Relaxed structures from a DFT study of these cases:
- a 2-atom Mo cluster on hydroxylated monoclinic HfO2(-111), with 2.3 terminal OH and 2.3 bridging OH per nm²
- a single Mo adatom on hydroxylated monoclinic HfO2(-111), with 2.3 terminal OH and 2.3 bridging OH per nm²
- a 3-atom Mo cluster on hydroxylated monoclinic HfO2(-111), with 2.3 terminal OH and 2.3 bridging OH per nm²
- a 4-atom Mo cluster on hydroxylated monoclinic HfO2(-111), with 2.3 terminal OH and 2.3 bridging OH per nm²
- a 5-atom Mo cluster on hydroxylated monoclinic HfO2(-111), with 2.3 terminal OH and 2.3 bridging OH per nm²
- a 6-atom Mo cluster on hydroxylated monoclinic HfO2(-111), with 2.3 terminal OH and 2.3 bridging OH per nm²

They can include metastable forms and reference structures, such as a clean host or a free molecule. Learned potentials proposed many of the starting structures, and made any amorphous part.

A slab (H12Hf36Mo4O78), relaxed in PBEsol with the first 45 atoms held:
130
Lattice="11.8704 0 0 -4.9449 11.0328 0 0 0 29.8" pbc="T T F"
H 5.752 0.768 2.002
H 0.146 4.445 2.002
H 6.412 8.123 2.002
O 6.536 0.736 2.554
O 0.931 4.414 2.554
O 7.197 8.091 2.554
H 7.313 2.318 2.788
H 1.708 5.995 2.788
H -3.897 9.673 2.788
O 7.826 3.063 3.194
O 2.221 6.74 3.194
O -3.384 10.418 3.194
O 10.59 0.437 3.717
O 4.985 4.115 3.717
O -0.62 7.792 3.717
O 4.18 0.523 3.891
O -1.425 4.201 3.891
O 4.84 7.878 3.891
O 1.743 1.993 4.308
Hf 9.5 2.306 4.263
O 8.008 5.67 4.308
Hf 3.895 5.984 4.263
O 2.403 9.348 4.308
Hf -1.71 9.662 4.263
Hf 6.26 0.164 4.484
O 8.253 0.694 4.527
Hf 3.756 2.563 4.467
Hf 0.655 3.842 4.484
O 2.648 4.372 4.527
Hf -1.849 6.241 4.467
Hf 6.92 7.519 4.484
O -2.957 8.05 4.527
Hf 4.416 9.918 4.467
Hf 0.508 0.409 4.787
Hf 6.773 4.087 4.787
Hf 1.168 7.764 4.787
O 5.818 2.115 5.187
O 0.212 5.793 5.187
O 6.478 9.47 5.187
O -0.556 2.245 5.378
O 5.71 5.923 5.378
O 0.105 9.6 5.378
O 8.502 3.201 5.728
O 2.897 6.879 5.728
O -2.708 10.556 5.728
O 3.711 2.793 6.434
O -1.901 6.444 6.434
O 4.358 10.138 6.435
O 6.621 0.156 6.792
O 1.008 3.834 6.804
O 7.272 7.513 6.782
O 0.207 0.304 6.94
O 6.463 3.974 6.941
O 0.875 7.655 6.94
Hf 5.492 1.975 7.29
Hf -0.117 5.648 7.294
Hf 6.147 9.335 7.281
Hf 5.998 5.964 7.535
Hf 0.4 9.642 7.542
O 4.222 0.41 7.573
Hf -0.274 2.283 7.587
O -1.385 4.088 7.623
O 4.876 7.766 7.591
O 9.616 1.684 7.689
O 4.022 5.354 7.704
O -1.572 9.039 7.694
Hf -2.7 10.851 7.739
Hf 8.5 3.494 7.754
Hf 2.903 7.167 7.753
Hf 8.356 0.135 8.01
Hf 2.75 3.794 7.997
Hf -2.846 7.483 7.979
O 1.799 1.801 8.329
O 8.013 5.486 8.334
O 2.431 9.149 8.358
O 7.221 1.955 8.532
O 1.625 5.63 8.537
O -3.98 9.318 8.495
O 5.203 10.341 8.843
O 4.515 2.936 8.867
O -1.044 6.661 8.851
O -0.264 2.471 9.607
O 5.97 6.246 9.574
O 0.412 9.985 9.569
O 8.79 3.551 9.89
O 3.223 7.202 9.925
O -2.397 10.873 9.902
O -3.166 7.378 10.041
O 8.032 0.003 10.11
O 2.407 3.674 10.113
Hf 1.477 1.649 10.458
Hf 7.685 5.351 10.475
Hf 2.162 9.063 10.49
Hf 4.462 3.204 10.817
Hf 1.998 5.638 10.809
Hf -1.084 6.965 10.808
O 6.275 8.726 10.771
Hf -3.603 9.28 10.792
Hf 5.163 10.523 10.802
Hf 7.627 2.011 10.861
O 6.436 3.801 10.905
O 0.923 7.498 10.927
O 5.643 1.435 10.965
O 0.008 5.131 10.952
O 0.267 0.065 11.06
Hf -1.343 3.482 11.123
Hf 5.014 7.136 11.066
Hf -0.582 10.843 11.05
O 9.675 1.442 11.436
O -1.53 8.968 11.425
O 3.273 1.628 11.544
O 4.024 5.246 11.451
O -2.402 5.519 11.515
O 3.935 9.001 11.577
O 0.596 2.624 12.138
O 6.713 6.383 12.117
O 1.102 10.045 12.111
H 7.247 7.21 12.451
H 1.667 10.734 12.542
O 8.002 8.549 12.697
H 0.241 1.951 12.758
O 7.55 1.427 12.933
O 1.731 5.347 12.889
H -3.054 8.445 13.219
Mo 9.289 2.675 13.337
H 6.798 1.782 13.438
Mo -0.145 4.391 13.403
H 2.535 5.296 13.43
Mo 9.147 4.865 13.503
Mo -1.234 4.007 15.212

A slab (H12Hf36Mo4O78), relaxed in rev-vdW-DF2 with the first 45 atoms held:
130
Lattice="11.8704 0 0 -4.9449 11.0328 0 0 0 29.8" pbc="T T F"
H 5.752 0.768 2.002
H 0.146 4.445 2.002
H 6.412 8.123 2.002
O 6.536 0.736 2.554
O 0.931 4.414 2.554
O 7.197 8.091 2.554
H 7.313 2.318 2.788
H 1.708 5.995 2.788
H -3.897 9.673 2.788
O 7.826 3.063 3.194
O 2.221 6.74 3.194
O -3.384 10.418 3.194
O 10.59 0.437 3.717
O 4.985 4.115 3.717
O -0.62 7.792 3.717
O 4.18 0.523 3.891
O -1.425 4.201 3.891
O 4.84 7.878 3.891
O 1.743 1.993 4.308
Hf 9.5 2.306 4.263
O 8.008 5.67 4.308
Hf 3.895 5.984 4.263
O 2.403 9.348 4.308
Hf -1.71 9.662 4.263
Hf 6.26 0.164 4.484
O 8.253 0.694 4.527
Hf 3.756 2.563 4.467
Hf 0.655 3.842 4.484
O 2.648 4.372 4.527
Hf -1.849 6.241 4.467
Hf 6.92 7.519 4.484
O -2.957 8.05 4.527
Hf 4.416 9.918 4.467
Hf 0.508 0.409 4.787
Hf 6.773 4.087 4.787
Hf 1.168 7.764 4.787
O 5.818 2.115 5.187
O 0.212 5.793 5.187
O 6.478 9.47 5.187
O -0.556 2.245 5.378
O 5.71 5.923 5.378
O 0.105 9.6 5.378
O 8.502 3.201 5.728
O 2.897 6.879 5.728
O -2.708 10.556 5.728
O 3.704 2.786 6.449
O -1.908 6.438 6.448
O 4.352 10.132 6.45
O 6.625 0.154 6.809
O 1.011 3.83 6.819
O 7.275 7.508 6.797
O 0.203 0.301 6.959
O 6.462 3.969 6.96
O 0.87 7.65 6.959
Hf 5.493 1.977 7.313
Hf -0.116 5.65 7.314
Hf 6.148 9.337 7.303
O 4.222 0.408 7.607
Hf -0.275 2.278 7.619
O -1.386 4.086 7.648
Hf 5.996 5.958 7.562
O 4.877 7.764 7.626
Hf 0.399 9.636 7.568
O 9.614 1.675 7.701
O 4.019 5.345 7.712
O -1.575 9.029 7.704
Hf 8.502 3.487 7.775
Hf 2.902 7.16 7.771
Hf -2.703 10.843 7.758
Hf 8.355 0.12 8.039
Hf 2.748 3.784 8.026
Hf -2.85 7.472 8.01
O 1.797 1.794 8.362
O 8.018 5.478 8.368
O 2.433 9.142 8.389
O -3.984 9.311 8.528
O 7.219 1.95 8.573
O 1.62 5.624 8.572
O 4.522 2.938 8.908
O -1.043 6.658 8.89
O 5.209 10.338 8.885
O 5.962 6.217 9.618
O 0.399 9.953 9.612
O -0.279 2.454 9.655
O 8.8 3.542 9.94
O -2.395 10.864 9.941
O 3.225 7.19 9.962
O -3.176 7.364 10.091
O 2.403 3.66 10.161
O 3.081 11.018 10.156
Hf 1.474 1.643 10.508
Hf 7.694 5.34 10.521
Hf 2.16 9.047 10.539
O 6.271 8.702 10.807
Hf 7.627 1.992 10.913
Hf 4.464 3.192 10.874
Hf 1.989 5.621 10.871
Hf -1.09 6.947 10.86
Hf -3.608 9.268 10.862
Hf 5.16 10.51 10.858
O 5.639 1.411 10.985
O 6.443 3.79 10.985
O 0.005 5.104 10.991
O 0.919 7.482 10.987
O 0.262 0.057 11.116
Hf 5.004 7.117 11.123
Hf -0.589 10.826 11.107
Hf -1.343 3.464 11.215
O 9.669 1.424 11.5
O 4.022 5.229 11.521
O -1.535 8.948 11.488
O 3.267 1.614 11.625
O -2.41 5.511 11.605
O 3.928 8.983 11.654
O 0.588 2.606 12.212
O 6.707 6.357 12.195
O 1.094 10.017 12.182
H 7.222 7.165 12.545
H 1.658 10.679 12.644
H 0.294 1.916 12.841
O 7.984 8.606 12.793
O 7.514 1.43 13.003
O 1.731 5.357 12.968
H -3.089 8.533 13.345
H 6.743 1.764 13.49
Mo 9.265 2.674 13.454
Mo -0.15 4.384 13.54
H 2.539 5.324 13.506
Mo 9.117 4.861 13.62
Mo -1.238 3.994 15.351

A slab (H12Hf36Mo5O78), relaxed in r2SCAN+rVV10 with the first 45 atoms held:
131
Lattice="11.8704 0 0 -4.9449 11.0328 0 0 0 29.8" pbc="T T F"
H 5.752 0.768 2.002
H 0.146 4.445 2.002
H 6.412 8.123 2.002
O 6.536 0.736 2.554
O 0.931 4.414 2.554
O 7.197 8.091 2.554
H 7.313 2.318 2.788
H 1.708 5.995 2.788
H -3.897 9.673 2.788
O 7.826 3.063 3.194
O 2.221 6.74 3.194
O -3.384 10.418 3.194
O 10.59 0.437 3.717
O 4.985 4.115 3.717
O -0.62 7.792 3.717
O 4.18 0.523 3.891
O -1.425 4.201 3.891
O 4.84 7.878 3.891
O 1.743 1.993 4.308
Hf 9.5 2.306 4.263
O 8.008 5.67 4.308
Hf 3.895 5.984 4.263
O 2.403 9.348 4.308
Hf -1.71 9.662 4.263
Hf 6.26 0.164 4.484
O 8.253 0.694 4.527
Hf 3.756 2.563 4.467
Hf 0.655 3.842 4.484
O 2.648 4.372 4.527
Hf -1.849 6.241 4.467
Hf 6.92 7.519 4.484
O -2.957 8.05 4.527
Hf 4.416 9.918 4.467
Hf 0.508 0.409 4.787
Hf 6.773 4.087 4.787
Hf 1.168 7.764 4.787
O 5.818 2.115 5.187
O 0.212 5.793 5.187
O 6.478 9.47 5.187
O -0.556 2.245 5.378
O 5.71 5.923 5.378
O 0.105 9.6 5.378
O 8.502 3.201 5.728
O 2.897 6.879 5.728
O -2.708 10.556 5.728
O 3.7 2.761 6.432
O -1.916 6.446 6.433
O 4.367 10.119 6.432
O 6.606 0.156 6.797
O 1.006 3.824 6.791
O 7.282 7.511 6.806
O 0.21 0.293 6.944
O 6.467 3.973 6.936
O 0.864 7.661 6.954
Hf 5.493 1.981 7.295
Hf -0.129 5.667 7.31
Hf 6.159 9.331 7.291
Hf 5.994 5.957 7.538
O 4.223 0.418 7.618
Hf -0.27 2.277 7.55
O -1.382 4.077 7.607
O 4.891 7.768 7.617
Hf 0.383 9.644 7.618
O 9.619 1.68 7.666
Hf 8.517 3.493 7.746
O 4.015 5.358 7.655
Hf 2.907 7.177 7.734
O -1.586 9.039 7.715
Hf -2.682 10.858 7.752
Hf 8.36 0.12 7.97
Hf 2.755 3.792 7.968
Hf -2.82 7.444 8.022
O 1.771 1.801 8.345
O 8.014 5.465 8.348
O 2.448 9.16 8.332
O 7.23 1.958 8.519
O 1.638 5.632 8.502
O -3.962 9.313 8.537
O 4.55 3.007 8.848
O -1.09 6.62 8.847
O 5.213 10.366 8.832
O -0.292 2.492 9.592
O 5.947 6.16 9.587
O 0.412 9.941 9.642
O 8.806 3.531 9.911
O 3.227 7.201 9.886
O -2.412 10.936 9.961
O 2.409 3.676 10.065
O -3.221 7.278 10.134
O 3.098 11.026 10.07
Hf 1.469 1.688 10.496
Hf 7.706 5.349 10.479
Hf 2.124 9.046 10.45
O -0.015 5.007 10.727
Hf 1.969 5.623 10.725
O 6.24 8.733 10.687
Hf -3.651 9.319 10.717
O 5.584 1.425 10.825
Hf 7.578 1.939 10.78
Hf 4.487 3.246 10.807
O 0.921 7.448 10.838
Hf 5.134 10.562 10.789
Hf -1.1 6.83 10.921
O 0.219 0.083 11.022
O 6.502 3.779 11.021
Hf 4.985 7.155 11.029
Hf -1.267 3.421 11.083
O -1.571 8.892 11.187
Hf -0.656 10.922 11.244
O 9.651 1.556 11.41
O 3.983 5.264 11.444
O 3.235 1.778 11.573
O 3.937 9.008 11.563
O 9.446 5.185 11.682
O 0.428 2.659 12.13
O 6.662 6.388 12.113
O 1.295 10.088 12.141
H 1.792 10.944 12.427
H 7.18 7.119 12.512
H 0.899 3.368 12.603
O 7.357 1.293 12.72
O -3.86 8.794 12.745
O 1.603 5.342 12.806
H 8.176 1.246 13.222
Mo -1.653 8.528 13.236
H 2.423 5.288 13.312
H 7.609 9.404 13.37
Mo -2.044 5.95 13.649
Mo -0.06 6.587 13.688
Mo 0.361 9.563 14.02
Mo -1.26 10.864 14.182

A slab (H12Hf36Mo5O78, net moment 2 μB), relaxed in r2SCAN+rVV10 with the first 45 atoms held:
131
Lattice="11.8704 0 0 -4.9449 11.0328 0 0 0 29.8" pbc="T T F"
H 5.752 0.768 2.002
H 0.146 4.445 2.002
H 6.412 8.123 2.002
O 6.536 0.736 2.554
O 0.931 4.414 2.554
O 7.197 8.091 2.554
H 7.313 2.318 2.788
H 1.708 5.995 2.788
H -3.897 9.673 2.788
O 7.826 3.063 3.194
O 2.221 6.74 3.194
O -3.384 10.418 3.194
O 10.59 0.437 3.717
O 4.985 4.115 3.717
O -0.62 7.792 3.717
O 4.18 0.523 3.891
O -1.425 4.201 3.891
O 4.84 7.878 3.891
O 1.743 1.993 4.308
Hf 9.5 2.306 4.263
O 8.008 5.67 4.308
Hf 3.895 5.984 4.263
O 2.403 9.348 4.308
Hf -1.71 9.662 4.263
Hf 6.26 0.164 4.484
O 8.253 0.694 4.527
Hf 3.756 2.563 4.467
Hf 0.655 3.842 4.484
O 2.648 4.372 4.527
Hf -1.849 6.241 4.467
Hf 6.92 7.519 4.484
O -2.957 8.05 4.527
Hf 4.416 9.918 4.467
Hf 0.508 0.409 4.787
Hf 6.773 4.087 4.787
Hf 1.168 7.764 4.787
O 5.818 2.115 5.187
O 0.212 5.793 5.187
O 6.478 9.47 5.187
O -0.556 2.245 5.378
O 5.71 5.923 5.378
O 0.105 9.6 5.378
O 8.502 3.201 5.728
O 2.897 6.879 5.728
O -2.708 10.556 5.728
O 3.709 2.776 6.43
O -1.896 6.455 6.431
O 4.354 10.141 6.431
O 6.628 0.156 6.807
O 1.01 3.831 6.801
O 7.279 7.516 6.788
O 6.47 3.971 6.949
O 0.863 7.657 6.938
O 0.205 0.309 6.956
Hf 5.499 1.973 7.284
Hf -0.105 5.658 7.293
Hf 6.131 9.343 7.313
Hf 5.998 5.965 7.546
O 4.874 7.751 7.546
Hf 0.397 9.642 7.547
O 4.223 0.412 7.58
Hf -0.275 2.287 7.611
O -1.38 4.094 7.594
O 9.626 1.681 7.733
Hf 8.528 3.51 7.747
O 4.029 5.346 7.71
Hf 2.913 7.176 7.747
O -1.578 9.044 7.695
Hf -2.698 10.866 7.738
Hf 8.396 0.082 8.031
Hf 2.756 3.792 7.978
Hf -2.845 7.48 7.963
O 1.781 1.807 8.349
O 8.042 5.495 8.316
O 2.408 9.142 8.357
O 7.236 1.96 8.536
O 1.632 5.64 8.517
O -3.97 9.323 8.513
O -1.061 6.662 8.845
O 4.516 2.912 8.854
O 5.149 10.238 8.858
O -0.257 2.581 9.644
O 6.015 6.3 9.566
O 0.397 9.97 9.591
O 8.828 3.61 9.912
O 3.246 7.231 9.902
O -2.393 10.889 9.908
O 2.438 3.687 10.081
O -3.176 7.361 10.07
O 3.046 10.989 10.155
Hf 1.473 1.71 10.487
Hf 7.755 5.393 10.453
Hf 2.145 9.038 10.504
Hf 7.574 2.023 10.68
O 6.444 3.843 10.747
Hf -3.599 9.303 10.722
Hf 4.475 3.231 10.796
O 0.016 5.106 10.841
Hf 2.006 5.636 10.785
Hf -1.097 6.904 10.801
O 6.286 8.733 10.814
O 0.91 7.465 10.944
O 0.269 0.123 11.024
O 5.647 1.427 10.972
Hf 5.148 10.587 10.963
Hf 5.021 7.149 11.081
Hf -0.599 10.842 11.062
O 9.625 1.617 11.198
Hf -1.286 3.562 11.205
O 4.07 5.251 11.401
O -1.553 8.93 11.385
O 3.273 1.656 11.549
O -2.353 5.416 11.571
O 3.8 8.847 11.775
O 6.691 6.299 12.124
O 1.031 9.984 12.146
O 0.632 2.771 12.158
H 1.142 3.605 12.448
O 7.738 2.516 12.704
O 1.773 5.026 12.739
H 7.184 6.924 12.675
H 1.583 10.515 12.743
O -3.744 9.11 12.832
H 7.212 3.104 13.248
H 2.592 4.986 13.241
Mo 9.432 1.37 13.317
H -2.902 8.96 13.275
Mo 4.495 10.01 13.532
Mo 6.752 10.615 13.536
Mo -0.375 2.087 14.082
Mo 10.947 0.337 15.526

A slab (H12Hf36Mo5O78), relaxed in r2SCAN+rVV10 with the first 45 atoms held:
131
Lattice="11.8704 0 0 -4.9449 11.0328 0 0 0 29.8" pbc="T T F"
H 5.752 0.768 2.002
H 0.146 4.445 2.002
H 6.412 8.123 2.002
O 6.536 0.736 2.554
O 0.931 4.414 2.554
O 7.197 8.091 2.554
H 7.313 2.318 2.788
H 1.708 5.995 2.788
H -3.897 9.673 2.788
O 7.826 3.063 3.194
O 2.221 6.74 3.194
O -3.384 10.418 3.194
O 10.59 0.437 3.717
O 4.985 4.115 3.717
O -0.62 7.792 3.717
O 4.18 0.523 3.891
O -1.425 4.201 3.891
O 4.84 7.878 3.891
O 1.743 1.993 4.308
Hf 9.5 2.306 4.263
O 8.008 5.67 4.308
Hf 3.895 5.984 4.263
O 2.403 9.348 4.308
Hf -1.71 9.662 4.263
Hf 6.26 0.164 4.484
O 8.253 0.694 4.527
Hf 3.756 2.563 4.467
Hf 0.655 3.842 4.484
O 2.648 4.372 4.527
Hf -1.849 6.241 4.467
Hf 6.92 7.519 4.484
O -2.957 8.05 4.527
Hf 4.416 9.918 4.467
Hf 0.508 0.409 4.787
Hf 6.773 4.087 4.787
Hf 1.168 7.764 4.787
O 5.818 2.115 5.187
O 0.212 5.793 5.187
O 6.478 9.47 5.187
O -0.556 2.245 5.378
O 5.71 5.923 5.378
O 0.105 9.6 5.378
O 8.502 3.201 5.728
O 2.897 6.879 5.728
O -2.708 10.556 5.728
O 3.709 2.789 6.427
O -1.912 6.467 6.436
O 4.373 10.132 6.432
O 6.618 0.153 6.786
O 1.01 3.838 6.794
O 7.291 7.514 6.809
O 6.468 3.983 6.94
O 0.864 7.663 6.95
O 0.208 0.291 6.953
Hf 5.497 1.984 7.29
Hf -0.146 5.676 7.328
Hf 6.168 9.326 7.29
Hf -0.265 2.288 7.549
Hf 6.003 5.972 7.547
O 4.217 0.421 7.569
O -1.392 4.077 7.561
O 4.884 7.77 7.57
Hf 0.389 9.643 7.562
O 9.636 1.668 7.701
Hf 8.516 3.496 7.749
O 4.028 5.369 7.695
Hf 2.912 7.188 7.742
O -1.58 9.043 7.726
Hf -2.691 10.856 7.746
Hf 8.364 0.116 7.974
Hf 2.756 3.804 7.963
Hf -2.807 7.445 8.049
O 1.783 1.811 8.325
O 2.432 9.166 8.34
O 8.014 5.471 8.363
O 7.234 1.956 8.501
O 1.638 5.642 8.513
O -3.973 9.306 8.56
O 4.537 2.99 8.845
O -1.111 6.588 8.884
O 5.184 10.268 8.864
O -0.252 2.601 9.57
O 6 6.309 9.596
O 0.415 10.016 9.582
O 8.837 3.528 9.889
O 3.251 7.224 9.896
O -2.371 10.938 9.907
O 8.045 0.016 10.078
O 2.424 3.692 10.074
O -3.181 7.331 10.175
Hf 1.487 1.712 10.462
Hf 7.738 5.358 10.493
Hf 2.139 9.074 10.47
Hf 1.973 5.651 10.705
Hf -3.601 9.353 10.749
O 0.208 0.148 10.796
O 5.617 1.444 10.783
Hf 7.609 1.957 10.783
Hf 4.493 3.246 10.799
O -0.008 5.061 10.811
O 0.918 7.5 10.773
Hf 5.149 10.588 10.807
O 6.5 3.797 10.933
Hf -1.099 6.908 11.035
O 6.321 8.791 11.03
Hf -1.252 3.456 11.089
Hf 5.007 7.17 11.078
Hf -0.588 10.909 11.076
O -1.503 9.02 11.345
O 9.678 1.564 11.414
O 4.012 5.28 11.418
O 3.27 1.72 11.563
O 3.916 9.027 11.558
O 9.381 5.098 11.743
O 0.444 2.634 12.113
O 6.635 6.287 12.138
O 1.123 10.099 12.141
H 1.649 10.881 12.479
H 0.937 3.296 12.624
O 7.329 1.37 12.722
O 1.715 5.29 12.808
H 7.2 6.773 12.77
O -3.451 9.803 12.796
H 2.576 5.297 13.245
H 8.125 1.339 13.261
H -4.133 10.166 13.364
Mo -1.952 8.454 13.489
Mo -2.029 6.126 13.608
Mo 0.208 6.549 13.683
Mo 0.415 8.78 14.414
Mo -1.238 7.95 15.658

A slab (H12Hf36Mo5O78), relaxed in r2SCAN+rVV10 with the first 45 atoms held:
131
Lattice="11.8704 0 0 -4.9449 11.0328 0 0 0 29.8" pbc="T T F"
H 5.752 0.768 2.002
H 0.146 4.445 2.002
H 6.412 8.123 2.002
O 6.536 0.736 2.554
O 0.931 4.414 2.554
O 7.197 8.091 2.554
H 7.313 2.318 2.788
H 1.708 5.995 2.788
H -3.897 9.673 2.788
O 7.826 3.063 3.194
O 2.221 6.74 3.194
O -3.384 10.418 3.194
O 10.59 0.437 3.717
O 4.985 4.115 3.717
O -0.62 7.792 3.717
O 4.18 0.523 3.891
O -1.425 4.201 3.891
O 4.84 7.878 3.891
O 1.743 1.993 4.308
Hf 9.5 2.306 4.263
O 8.008 5.67 4.308
Hf 3.895 5.984 4.263
O 2.403 9.348 4.308
Hf -1.71 9.662 4.263
Hf 6.26 0.164 4.484
O 8.253 0.694 4.527
Hf 3.756 2.563 4.467
Hf 0.655 3.842 4.484
O 2.648 4.372 4.527
Hf -1.849 6.241 4.467
Hf 6.92 7.519 4.484
O -2.957 8.05 4.527
Hf 4.416 9.918 4.467
Hf 0.508 0.409 4.787
Hf 6.773 4.087 4.787
Hf 1.168 7.764 4.787
O 5.818 2.115 5.187
O 0.212 5.793 5.187
O 6.478 9.47 5.187
O -0.556 2.245 5.378
O 5.71 5.923 5.378
O 0.105 9.6 5.378
O 8.502 3.201 5.728
O 2.897 6.879 5.728
O -2.708 10.556 5.728
O 3.703 2.767 6.429
O -1.898 6.453 6.433
O 4.354 10.143 6.436
O 6.621 0.139 6.8
O 1.01 3.835 6.789
O 7.277 7.511 6.795
O 0.207 0.306 6.949
O 6.47 3.975 6.945
O 0.866 7.657 6.94
Hf 5.507 1.969 7.292
Hf -0.111 5.657 7.293
Hf 6.121 9.353 7.322
Hf 6.001 5.962 7.545
Hf 0.397 9.64 7.549
O 4.227 0.41 7.606
Hf -0.272 2.288 7.571
O -1.383 4.095 7.599
O 4.877 7.757 7.567
O 9.641 1.68 7.722
O 4.025 5.357 7.691
Hf 2.912 7.181 7.745
O -1.587 9.039 7.679
Hf -2.695 10.858 7.737
Hf 8.514 3.487 7.751
Hf 8.39 0.097 8.045
Hf 2.763 3.798 7.968
Hf -2.849 7.474 7.968
O 1.773 1.804 8.343
O 8.046 5.476 8.338
O 2.416 9.151 8.366
O 7.247 1.945 8.496
O 1.63 5.639 8.516
O -3.97 9.318 8.52
O 4.524 2.962 8.839
O -1.059 6.677 8.849
O 5.163 10.274 8.875
O -0.25 2.62 9.605
O 6.011 6.271 9.571
O 0.373 9.891 9.602
O 8.83 3.562 9.937
O 3.23 7.222 9.894
O -2.371 10.89 9.898
O 2.436 3.681 10.075
O -3.183 7.355 10.079
O 3.081 10.991 10.179
Hf 1.488 1.71 10.467
Hf 7.748 5.371 10.472
Hf 2.135 9.034 10.505
Hf -3.614 9.309 10.717
O 5.59 1.399 10.795
Hf 7.562 1.987 10.815
Hf 4.483 3.222 10.793
O 6.458 3.823 10.819
O 0.008 5.103 10.785
Hf 2.003 5.631 10.774
Hf -1.107 6.914 10.806
O 6.268 8.736 10.828
O 0.279 0.134 10.894
O 0.906 7.461 10.99
Hf 5.169 10.584 10.992
Hf -1.265 3.546 11.095
Hf 5.013 7.127 11.077
Hf -0.604 10.843 11.051
O 9.724 1.625 11.356
O 4.053 5.251 11.404
O -1.592 8.93 11.417
O 3.251 1.667 11.572
O -2.339 5.395 11.57
O 3.791 8.781 11.775
O 6.692 6.311 12.117
O 1.045 10.035 12.139
O 0.497 2.752 12.154
H 1.036 3.572 12.447
O 7.522 2.008 12.748
O 1.729 4.961 12.709
H 7.179 6.927 12.681
H 1.58 10.648 12.673
O -3.842 9.122 12.839
H 2.538 4.906 13.225
H -2.994 9.035 13.29
Mo 9.194 1.206 13.424
Mo 4.347 9.918 13.549
Mo 6.563 10.476 13.626
Mo -0.287 1.824 14.192
H 8.617 1.351 15.22
Mo 10.326 0.647 15.58

A slab (H12Hf36Mo5O78), relaxed in r2SCAN+rVV10 with the first 45 atoms held:
131
Lattice="11.8704 0 0 -4.9449 11.0328 0 0 0 29.8" pbc="T T F"
H 5.752 0.768 2.002
H 0.146 4.445 2.002
H 6.412 8.123 2.002
O 6.536 0.736 2.554
O 0.931 4.414 2.554
O 7.197 8.091 2.554
H 7.313 2.318 2.788
H 1.708 5.995 2.788
H -3.897 9.673 2.788
O 7.826 3.063 3.194
O 2.221 6.74 3.194
O -3.384 10.418 3.194
O 10.59 0.437 3.717
O 4.985 4.115 3.717
O -0.62 7.792 3.717
O 4.18 0.523 3.891
O -1.425 4.201 3.891
O 4.84 7.878 3.891
O 1.743 1.993 4.308
Hf 9.5 2.306 4.263
O 8.008 5.67 4.308
Hf 3.895 5.984 4.263
O 2.403 9.348 4.308
Hf -1.71 9.662 4.263
Hf 6.26 0.164 4.484
O 8.253 0.694 4.527
Hf 3.756 2.563 4.467
Hf 0.655 3.842 4.484
O 2.648 4.372 4.527
Hf -1.849 6.241 4.467
Hf 6.92 7.519 4.484
O -2.957 8.05 4.527
Hf 4.416 9.918 4.467
Hf 0.508 0.409 4.787
Hf 6.773 4.087 4.787
Hf 1.168 7.764 4.787
O 5.818 2.115 5.187
O 0.212 5.793 5.187
O 6.478 9.47 5.187
O -0.556 2.245 5.378
O 5.71 5.923 5.378
O 0.105 9.6 5.378
O 8.502 3.201 5.728
O 2.897 6.879 5.728
O -2.708 10.556 5.728
O 3.7 2.762 6.432
O -1.917 6.444 6.432
O 4.367 10.119 6.431
O 6.608 0.156 6.798
O 1.007 3.824 6.791
O 7.284 7.51 6.807
O 0.21 0.294 6.942
O 6.466 3.973 6.933
O 0.865 7.662 6.952
Hf 5.493 1.979 7.294
Hf -0.129 5.665 7.309
Hf 6.159 9.329 7.292
Hf -0.268 2.275 7.55
Hf 5.995 5.955 7.537
O 4.221 0.418 7.613
O -1.381 4.075 7.607
O 4.891 7.768 7.615
Hf 0.384 9.643 7.618
O 9.62 1.679 7.666
Hf 8.517 3.493 7.744
O 4.017 5.358 7.655
Hf 2.906 7.178 7.734
O -1.585 9.039 7.717
Hf -2.683 10.859 7.75
Hf 8.36 0.122 7.969
Hf 2.756 3.796 7.967
Hf -2.819 7.445 8.023
O 1.771 1.801 8.345
O 8.015 5.459 8.348
O 2.451 9.158 8.333
O 7.23 1.96 8.519
O 1.638 5.634 8.5
O -3.963 9.316 8.538
O 4.552 3.008 8.848
O -1.089 6.617 8.845
O 5.214 10.366 8.831
O -0.292 2.489 9.593
O 5.947 6.156 9.585
O 0.413 9.938 9.639
O 8.809 3.529 9.914
O 3.23 7.197 9.886
O -2.41 10.94 9.957
O 2.409 3.677 10.063
O -3.226 7.276 10.129
O 3.098 11.027 10.068
Hf 1.47 1.685 10.495
Hf 7.707 5.347 10.479
Hf 2.123 9.044 10.452
O -0.012 5.001 10.727
Hf 1.973 5.622 10.725
O 6.241 8.732 10.684
Hf -3.648 9.32 10.714
O 5.587 1.426 10.829
Hf 7.581 1.937 10.78
Hf 4.49 3.247 10.806
O 0.921 7.447 10.832
Hf 5.135 10.56 10.788
Hf -1.098 6.825 10.92
O 0.221 0.081 11.022
O 6.504 3.779 11.026
Hf 4.988 7.154 11.027
Hf -1.265 3.419 11.082
O -1.568 8.885 11.167
Hf -0.658 10.924 11.241
O 9.652 1.553 11.415
O 3.985 5.261 11.444
O 3.236 1.782 11.573
O 3.936 9.008 11.562
O 9.449 5.186 11.686
O 0.428 2.655 12.132
O 6.664 6.389 12.111
O 1.291 10.088 12.144
H 1.796 10.948 12.429
H 7.179 7.13 12.5
H 0.899 3.361 12.606
O 7.358 1.271 12.719
O -3.87 8.765 12.737
O 1.605 5.359 12.805
H 8.183 1.217 13.21
Mo -1.663 8.534 13.213
H 2.421 5.306 13.317
H 7.614 9.378 13.368
Mo -2.04 5.96 13.645
Mo -0.059 6.606 13.678
Mo 0.334 9.592 14.012
Mo -1.301 10.881 14.138
